Relaxed crystal structures

Li2FeO4 (I-42d), relaxed in r2SCAN+U:
{"group": "I-42d", "cell": {"a": 7.082, "c": 6.378}, "sites": [["Li", "8d", 0.162, 0.25, 0.125], ["Fe", "4b", 0, 0, 0.5], ["O", "16e", 0.3096, 0.4856, 0.1459]]}

Li5Fe4O9 (I-4m2), relaxed in r2SCAN+U:
{"group": "I-4m2", "cell": {"a": 9.438, "c": 4.489}, "sites": [["Li", "8i", 0.1633, 0, 0.2629], ["Li", "2d", 0, 0.5, 0.75], ["Fe", "8h", 0.1661, 0.6661, 0.25], ["O", "2a", 0, 0, 0], ["O", "8g", 0.3277, 0.3277, 0], ["O", "8i", 0.3309, 0, 0.9795]]}

Li5Fe4O9 (C2/m), relaxed in r2SCAN+U:
{"group": "C2/m", "cell": {"a": 12.472, "b": 4.085, "c": 6.498, "beta": 107.68}, "sites": [["Li", "2b", 0, 0.5, 0], ["Li", "4i", 0.0562, 0, 0.3277], ["Li", "4i", 0.1717, 0, 0.0023], ["Fe", "4i", 0.6044, 0, 0.6873], ["Fe", "4i", 0.7134, 0, 0.3124], ["O", "2a", 0, 0, 0], ["O", "4i", 0.5593, 0, 0.3512], ["O", "4i", 0.1207, 0, 0.6787], ["O", "4i", 0.6621, 0, 0.0022], ["O", "4i", 0.2318, 0, 0.3438]]}

Li5Fe4O9 (C2/m), relaxed in r2SCAN+U:
{"group": "C2/m", "cell": {"a": 15.375, "b": 2.926, "c": 8.761, "beta": 123.62}, "sites": [["Li", "2d", 0, 0.5, 0.5], ["Li", "4i", 0.5976, 0, 0.1436], ["Li", "4i", 0.0523, 0, 0.8445], ["Fe", "4i", 0.8436, 0, 0.5178], ["Fe", "4i", 0.2786, 0, 0.1691], ["O", "2a", 0, 0, 0], ["O", "4i", 0.2354, 0, 0.3544], ["O", "4i", 0.4361, 0, 0.6545], ["O", "4i", 0.6776, 0, 0.0125], ["O", "4i", 0.8799, 0, 0.3253]]}
